Relaxed crystal structures

NaCrSnS4 (Pm), relaxed in r2SCAN:
{"group": "Pm", "cell": {"a": 6.217, "b": 3.624, "c": 7.222, "beta": 107.77}, "sites": [["Na", "1a", 0, 0, 0], ["Cr", "1a", 0.1431, 0, 0.5107], ["Sn", "1b", 0.6426, 0.5, 0.4995], ["S", "1a", 0.5397, 0, 0.7075], ["S", "1a", 0.7545, 0, 0.298], ["S", "1b", 0.0574, 0.5, 0.7049], ["S", "1b", 0.2232, 0.5, 0.3125]]}

NaCrGeS4 (Pm), relaxed in r2SCAN:
{"group": "Pm", "cell": {"a": 6.013, "b": 3.497, "c": 7.205, "beta": 107.85}, "sites": [["Na", "1a", 0, 0, 0], ["Cr", "1a", 0.1455, 0, 0.5062], ["Ge", "1b", 0.6467, 0.5, 0.4977], ["S", "1a", 0.5502, 0, 0.694], ["S", "1a", 0.7454, 0, 0.3039], ["S", "1b", 0.0467, 0.5, 0.6962], ["S", "1b", 0.2399, 0.5, 0.3123]]}

TlCrGeS4 (P2/m), relaxed in r2SCAN:
{"group": "P2/m", "cell": {"a": 6.036, "b": 3.508, "c": 7.907, "beta": 104.92}, "sites": [["Tl", "1g", 0.5, 0, 0.5], ["Cr", "1a", 0, 0, 0], ["Ge", "1e", 0.5, 0.5, 0], ["S", "2m", 0.7298, 0, 0.1757], ["S", "2n", 0.2253, 0.5, 0.1699]]}

TlCrGeS4 (Pm), relaxed in r2SCAN:
{"group": "Pm", "cell": {"a": 6.033, "b": 3.511, "c": 7.935, "beta": 105.29}, "sites": [["Tl", "1a", 0.834, 0, 0.5], ["Cr", "1a", -0.0067, 0, 0.006], ["Ge", "1b", 0.4942, 0.5, 0.0027], ["S", "1a", 0.3849, 0, 0.1781], ["S", "1a", 0.6029, 0, 0.8286], ["S", "1b", 0.8847, 0.5, 0.1756], ["S", "1b", 0.1023, 0.5, 0.8354]]}

InCrGeS4 (P2/m), relaxed in r2SCAN:
{"group": "P2/m", "cell": {"a": 6.053, "b": 3.487, "c": 7.747, "beta": 104.09}, "sites": [["In", "1g", 0.5, 0, 0.5], ["Cr", "1a", 0, 0, 0], ["Ge", "1e", 0.5, 0.5, 0], ["S", "2m", 0.7268, 0, 0.1788], ["S", "2n", 0.2228, 0.5, 0.1734]]}

TlCrGeS4 (P2/m), relaxed in r2SCAN:
{"group": "P2/m", "cell": {"a": 6.027, "b": 3.52, "c": 7.673, "beta": 88.76}, "sites": [["Tl", "1c", 0, 0, 0.5], ["Cr", "1a", 0, 0, 0], ["Ge", "1e", 0.5, 0.5, 0], ["S", "2m", 0.6638, 0, 0.1738], ["S", "2n", 0.163, 0.5, 0.1699]]}

AgCrGeS4 (P2/m), relaxed in r2SCAN:
{"group": "P2/m", "cell": {"a": 6.024, "b": 3.48, "c": 6.637, "beta": 103.93}, "sites": [["Ag", "1g", 0.5, 0, 0.5], ["Cr", "1a", 0, 0, 0], ["Ge", "1e", 0.5, 0.5, 0], ["S", "2m", 0.7243, 0, 0.211], ["S", "2n", 0.2252, 0.5, 0.2043]]}

AgCrGeS4 (P2/m), relaxed in r2SCAN:
{"group": "P2/m", "cell": {"a": 6.045, "b": 3.445, "c": 7.387, "beta": 107.65}, "sites": [["Ag", "1h", -0.5, 0.5, 0.5], ["Cr", "1a", 0, 0, 0], ["Ge", "1e", 0.5, 0.5, 0], ["S", "2m", 0.7417, 0, 0.1914], ["S", "2n", 0.2369, 0.5, 0.186]]}

AuCrGeS4 (P2/m), relaxed in r2SCAN:
{"group": "P2/m", "cell": {"a": 6.119, "b": 3.432, "c": 8.216, "beta": 119.09}, "sites": [["Au", "1h", 0.5, 0.5, 0.5], ["Cr", "1a", 0, 0, 0], ["Ge", "1e", 0.5, 0.5, 0], ["S", "2m", 0.793, 0, 0.1831], ["S", "2n", 0.2854, 0.5, 0.1825]]}

AgCrGeS4 (Imma), relaxed in r2SCAN:
{"group": "Imma", "cell": {"a": 7.262, "b": 7.252, "c": 10.163}, "sites": [["Ag", "4e", 0, 0.25, 0.3821], ["Cr", "4a", 0, 0, 0], ["Ge", "4d", 0.25, 0.25, 0.75], ["S", "8h", 0, 0.9768, 0.2378], ["S", "8i", 0.2202, 0.25, 0.9855]]}

AgCrGeS4 (C2/m), relaxed in r2SCAN:
{"group": "C2/m", "cell": {"a": 11.505, "b": 7.33, "c": 7.069, "beta": 92.79}, "sites": [["Ag", "4h", 0, 0.2017, 0.5], ["Cr", "4g", 0, 0.2474, 0], ["Ge", "4i", 0.2128, 0, 0.1512], ["S", "8j", 0.1425, 0.255, 0.2661], ["S", "4i", 0.1137, 0, 0.8681], ["S", "4i", 0.4067, 0, 0.17]]}

AgCrGeS4 (Pm), relaxed in r2SCAN:
{"group": "Pm", "cell": {"a": 6.007, "b": 3.475, "c": 7.087, "beta": 105.48}, "sites": [["Ag", "1b", 0.354, 0.5, 0.559], ["Cr", "1a", -0.0237, 0, 0.0177], ["Ge", "1b", 0.5002, 0.5, 0.0411], ["S", "1a", 0.724, 0, 0.2319], ["S", "1a", 0.2553, 0, 0.8295], ["S", "1b", 0.2058, 0.5, 0.209], ["S", "1b", 0.7476, 0.5, 0.8301]]}
